Relaxed structures: P-43m Cu3TaS4(100) on P-43m Cu3NbS4(100)

2 cells of Cu3TaS4(100) on 2 of Cu3NbS4(100), with [011] along [011]; the film is strained by +0.0% and +0.0% in the plane and +0.2% along its normal. The learned potential PET-MAD placed the film on the substrate, for up to three pairs of terminations. DFT then relaxed up to 6 Å on each side of the interface, with the rest of the substrate held and the rest of the film rigid, and the same atoms of each slab alone.

The interface (48 Cu, 8 Nb, 64 S and 8 Ta atoms), relaxed in r2SCAN+rVV10:
128
Lattice="5.4478 5.4478 0 -5.4478 5.4478 0 0 0 57.6" pbc="T T F"
Cu 2.723 2.729 7.282
S 1.376 1.378 8.442
S -1.334 4.114 8.445
S 1.337 6.786 8.443
S -1.372 9.522 8.44
Nb -2.721 2.725 9.625
Nb 2.727 2.726 9.81
Cu 0 2.785 9.774
Cu -2.665 5.447 9.772
Cu 2.659 5.452 9.773
Cu 0.005 8.108 9.776
S 4.041 6.854 11.025
S 1.407 9.488 11.026
S 1.392 4.055 11.13
S -1.394 6.839 11.131
Cu -2.723 2.725 12.423
Cu 2.723 2.725 12.495
S 1.389 1.389 13.848
S -1.389 4.059 13.848
S 4.058 4.059 13.848
S 1.389 6.837 13.848
Nb -2.724 2.724 15.182
Cu 0 2.724 15.182
Nb 2.724 2.724 15.182
Cu -2.724 5.448 15.182
Cu 2.724 5.448 15.182
Cu 0 8.172 15.182
S -1.389 1.389 16.517
S -4.059 4.059 16.517
S 1.389 4.059 16.517
S -1.389 6.837 16.517
Cu -2.724 2.724 17.906
Cu 2.724 2.724 17.906
S 1.389 1.389 19.295
S -1.389 4.059 19.295
S 4.058 4.059 19.295
S 1.389 6.837 19.295
Nb -2.724 2.724 20.63
Cu 0 2.724 20.63
Nb 2.724 2.724 20.63
Cu -2.724 5.448 20.63
Cu 2.724 5.448 20.63
Cu 0 8.172 20.63
S -1.389 1.389 21.965
S -4.059 4.059 21.965
S 1.389 4.059 21.965
S -1.389 6.837 21.965
Cu -2.722 2.725 23.35
Cu 2.726 2.726 23.35
S 1.389 1.39 24.735
S -1.385 4.062 24.734
S 4.063 4.063 24.734
S 1.389 6.837 24.735
Nb -2.721 2.726 26.068
Cu 0.002 2.727 26.07
Nb 2.726 2.726 26.068
Cu -2.723 5.45 26.068
Cu 2.726 5.45 26.07
Cu 0.002 8.173 26.07
S -1.385 1.39 27.404
S -4.058 4.063 27.403
S 1.39 4.062 27.404
S -1.386 6.837 27.403
Cu -2.721 2.728 28.785
Cu -2.722 8.172 28.785
S 1.392 1.393 30.178
S -1.389 4.061 30.178
S 4.059 4.06 30.177
S 1.393 6.841 30.177
Ta -2.722 2.727 31.51
Cu 0.002 2.727 31.51
Ta 2.726 2.727 31.51
Cu -2.724 5.451 31.513
Cu 2.726 5.451 31.51
Cu 0.002 8.173 31.509
S -1.388 1.394 32.842
S -4.057 4.059 32.843
S 1.392 4.06 32.842
S -1.389 6.842 32.843
Cu -2.722 2.727 34.233
Cu 2.726 2.728 34.233
S -1.404 4.069 35.625
S 4.043 4.069 35.625
S -4.04 6.834 35.624
S 1.408 6.834 35.624
Cu 0.004 2.724 36.945
Cu 0.004 8.172 36.945
Ta -2.72 2.725 36.96
Cu -2.728 5.448 36.98
Cu 2.72 5.448 36.98
Ta -2.72 8.173 36.96
S -1.384 1.404 38.299
S 1.383 4.041 38.298
S -1.384 6.852 38.299
S 1.383 9.488 38.298
Cu -2.723 2.725 39.69
Cu 2.725 2.725 39.69
S -1.404 4.069 41.083
S 4.043 4.069 41.083
S -4.04 6.834 41.083
S 1.408 6.834 41.083
Ta -2.72 2.725 42.419
Cu 0.004 2.724 42.404
Cu -2.728 5.448 42.439
Cu 2.72 5.448 42.439
Ta -2.72 8.173 42.419
Cu 0.004 8.172 42.404
S -1.384 1.404 43.758
S 1.383 4.041 43.756
S -1.384 6.852 43.758
S 1.383 9.488 43.756
Cu 2.716 8.164 45.104
Cu 2.719 2.719 45.183
S -1.399 4.053 46.472
S 1.39 6.836 46.478
S 4.032 4.032 46.591
S -4.036 6.854 46.592
Cu 0 2.799 47.828
Cu -2.651 5.439 47.841
Cu 2.643 5.443 47.839
Cu 0.003 8.094 47.837
Ta 2.726 8.165 47.794
Ta -2.723 8.165 47.986
S 1.341 4.095 49.171
S -1.342 6.782 49.173
S 4.064 6.822 49.165
S 1.381 9.506 49.165
Cu 2.709 8.149 50.326

The strained slab of P-43m Cu3TaS4(100) alone (24 Cu, 32 S and 8 Ta atoms), relaxed in r2SCAN+rVV10:
64
Lattice="5.4478 5.4478 0 -5.4478 5.4478 0 0 0 34.56" pbc="T T F"
Cu 2.727 2.729 6.634
S 1.389 1.389 7.794
S -1.343 4.106 7.791
S 4.065 4.069 7.793
S 1.351 6.8 7.79
Ta -2.72 2.729 8.995
Cu 0.003 2.796 9.132
Cu -2.651 5.452 9.133
Cu 2.656 5.454 9.133
Cu 0.004 8.108 9.131
Ta 2.728 2.729 9.177
S -1.402 1.411 10.386
S -4.039 4.047 10.386
S 1.389 4.064 10.492
S -1.383 6.841 10.492
Cu -2.72 2.729 11.785
Cu 2.727 2.729 11.854
S -1.403 4.07 13.215
S 4.045 4.07 13.215
S -4.039 6.835 13.215
S 1.409 6.835 13.215
Cu 0.005 2.725 14.536
Cu 0.005 8.173 14.536
Ta -2.719 2.726 14.551
Cu -2.727 5.449 14.571
Cu 2.721 5.449 14.571
Ta -2.719 8.174 14.551
S -1.383 1.405 15.89
S 1.384 4.042 15.889
S -1.383 6.853 15.89
S 1.384 9.489 15.889
Cu -2.722 2.726 17.281
Cu 2.726 2.726 17.281
S -1.403 4.07 18.674
S 4.045 4.07 18.674
S -4.039 6.835 18.674
S 1.409 6.835 18.674
Ta -2.719 2.726 20.01
Cu 0.005 2.725 19.995
Cu -2.727 5.449 20.03
Cu 2.721 5.449 20.03
Ta -2.719 8.174 20.01
Cu 0.005 8.173 19.995
S -1.383 1.405 21.349
S 1.384 4.042 21.347
S -1.383 6.853 21.349
S 1.384 9.489 21.347
Cu 2.717 8.165 22.695
Cu 2.72 2.72 22.774
S -1.397 4.054 24.063
S 1.392 6.837 24.069
S 4.034 4.033 24.182
S -4.035 6.855 24.183
Cu 0.001 2.8 25.419
Cu -2.65 5.44 25.432
Cu 2.644 5.444 25.429
Cu 0.004 8.095 25.428
Ta 2.727 8.166 25.385
Ta -2.721 8.166 25.577
S 1.342 4.096 26.762
S -1.341 6.782 26.764
S 4.065 6.822 26.756
S 1.382 9.507 26.756
Cu 2.71 8.15 27.917
